Relaxed structures: P-6m2 WC(10-10) on I4/mcm Mo2B(001)

4 cells of WC(10-10) on 1 of Mo2B(001), with [1-210] along [010]; the film is strained by −2.3% and −4.8% in the plane and +2.0% along its normal. The learned potential PET-MAD placed the film on the substrate, for up to three pairs of terminations. DFT then relaxed up to 6 Å on each side of the interface, with the rest of the substrate held and the rest of the film rigid, and the same atoms of each slab alone.

The interface (10 B, 20 C, 20 Mo and 20 W atoms), relaxed in r2SCAN+rVV10:
70
Lattice="5.5335 0 0 0 5.5335 0 0 0 36" pbc="T T F"
B 2.768 2.764 6.518
B 0 5.533 6.519
Mo 1.824 0.943 7.198
Mo 4.588 1.823 7.199
Mo 0.943 3.709 7.199
Mo 3.711 4.589 7.197
B 2.768 2.766 8.366
B 0 5.533 8.364
Mo 3.714 0.945 9.538
Mo 0.946 1.821 9.538
Mo 4.587 3.715 9.538
Mo 1.819 4.586 9.538
B 0.001 0 10.735
B 2.767 2.766 10.731
Mo 1.833 0.94 11.915
Mo 4.597 1.829 11.915
Mo 0.937 3.704 11.916
Mo 3.702 4.593 11.916
B 2.768 2.766 13.13
B 0.001 5.533 13.113
Mo 3.683 0.918 14.276
Mo 0.913 1.844 14.277
Mo 4.622 3.688 14.277
Mo 1.852 4.614 14.277
B 0.001 0 15.418
B 2.768 2.766 15.408
Mo 1.655 1.129 16.696
Mo 4.42 1.638 16.695
Mo 1.116 3.893 16.695
Mo 3.881 4.405 16.696
C 4.177 0.069 18.396
C 1.41 2.696 18.397
C 4.129 2.836 18.396
C 1.362 5.463 18.396
W 0.015 1.385 19.294
W 2.781 1.38 19.294
W 5.524 4.147 19.294
W 2.757 4.152 19.294
C 0.003 2.766 20.977
C 2.769 2.766 20.974
C 0.003 5.533 20.974
C 2.769 5.533 20.977
W 1.387 1.383 21.861
W 4.154 1.382 21.861
W 4.152 4.149 21.861
W 1.385 4.15 21.861
C 1.387 2.766 23.55
C 4.154 2.766 23.55
C 1.387 5.532 23.55
C 4.154 5.532 23.55
W 0.001 1.384 24.426
W 2.768 1.384 24.426
W 0.001 4.15 24.426
W 2.768 4.15 24.426
C 2.765 2.766 26.12
C 5.532 2.766 26.12
C 2.765 5.533 26.12
C 5.532 5.533 26.12
W 1.382 1.384 27.002
W 4.148 1.384 27.002
W 1.382 4.151 27.002
W 4.148 4.151 27.002
C 1.376 2.765 28.697
C 4.143 2.765 28.697
C 1.376 5.532 28.697
C 4.143 5.532 28.697
W 2.761 1.384 29.503
W 5.527 1.384 29.503
W 2.761 4.15 29.503
W 5.527 4.15 29.503

The strained slab of P-6m2 WC(10-10) alone (20 C and 20 W atoms), relaxed in r2SCAN+rVV10:
40
Lattice="5.5335 0 0 0 5.5335 0 0 0 24" pbc="T T F"
C 1.387 2.766 6.533
C 4.154 2.766 6.533
C 1.387 5.532 6.533
C 4.154 5.532 6.533
W 0.003 1.383 7.209
W 2.77 1.383 7.209
W 0.003 4.149 7.209
W 2.77 4.149 7.209
C 0.004 2.766 8.926
C 2.77 2.766 8.926
C 0.004 5.533 8.926
C 2.77 5.533 8.926
W 1.387 1.383 9.797
W 4.154 1.383 9.797
W 1.387 4.149 9.797
W 4.154 4.149 9.797
C 1.388 2.765 11.494
C 4.155 2.765 11.494
C 1.388 5.532 11.494
C 4.155 5.532 11.494
W 0.002 1.383 12.371
W 2.769 1.383 12.371
W 0.002 4.15 12.371
W 2.769 4.15 12.371
C 2.766 2.766 14.064
C 5.533 2.766 14.064
C 2.766 5.532 14.064
C 5.533 5.532 14.064
W 1.383 1.384 14.947
W 4.149 1.384 14.947
W 1.383 4.151 14.947
W 4.149 4.151 14.947
C 1.377 2.765 16.642
C 4.144 2.765 16.642
C 1.377 5.532 16.642
C 4.144 5.532 16.642
W 2.762 1.383 17.448
W 5.528 1.383 17.448
W 2.762 4.15 17.448
W 5.528 4.15 17.448

The interface (10 B, 20 C, 20 Mo and 20 W atoms), relaxed in r2SCAN+rVV10:
70
Lattice="5.5335 0 0 0 5.5335 0 0 0 38.4" pbc="T T F"
B 2.766 2.764 7.692
Mo 1.793 0.944 8.404
Mo 4.587 1.792 8.406
Mo 0.943 3.737 8.404
Mo 3.739 4.586 8.404
B 2.767 2.766 9.475
B 5.533 0 9.594
Mo 3.699 0.959 10.717
Mo 0.96 1.835 10.717
Mo 4.573 3.7 10.717
Mo 1.832 4.572 10.716
B 0.001 0 11.864
B 2.767 2.766 11.979
Mo 1.827 0.94 13.107
Mo 4.594 1.827 13.107
Mo 0.94 3.706 13.107
Mo 3.706 4.594 13.107
B 2.767 2.767 14.201
B 0 0 14.408
Mo 3.667 0.945 15.466
Mo 0.953 1.874 15.474
Mo 4.581 3.659 15.474
Mo 1.866 4.588 15.466
B 0 0 16.476
B 2.767 2.767 16.781
Mo 1.657 0.982 17.854
Mo 4.525 1.66 17.865
Mo 1.008 3.873 17.865
Mo 3.877 4.552 17.854
B 2.767 2.767 18.689
C 0.058 1.357 19.66
C 2.815 1.401 19.651
C 2.72 4.133 19.651
C 5.477 4.177 19.66
W 4.156 0.005 20.533
W 1.379 5.529 20.533
W 1.36 2.768 20.565
W 4.174 2.766 20.565
C 1.387 1.38 22.224
C 4.158 1.389 22.226
C 1.377 4.145 22.226
C 4.148 4.154 22.224
W 0.001 0 23.097
W 2.768 0 23.094
W 0.001 2.767 23.106
W 2.768 2.767 23.1
C 0.002 1.383 24.786
C 2.768 1.383 24.786
C 0.002 4.15 24.786
C 2.768 4.15 24.786
W 1.383 0.001 25.663
W 4.149 0.001 25.663
W 1.383 2.768 25.663
W 4.149 2.768 25.663
C 1.38 1.384 27.357
C 4.147 1.384 27.357
C 1.38 4.15 27.357
C 4.147 4.15 27.357
W 2.763 0.002 28.239
W 5.53 0.002 28.239
W 2.763 2.769 28.239
W 5.53 2.769 28.239
C 2.758 1.383 29.934
C 5.524 1.383 29.934
C 2.758 4.15 29.934
C 5.524 4.15 29.934
W 1.375 0.001 30.74
W 4.142 0.001 30.74
W 1.375 2.768 30.74
W 4.142 2.768 30.74
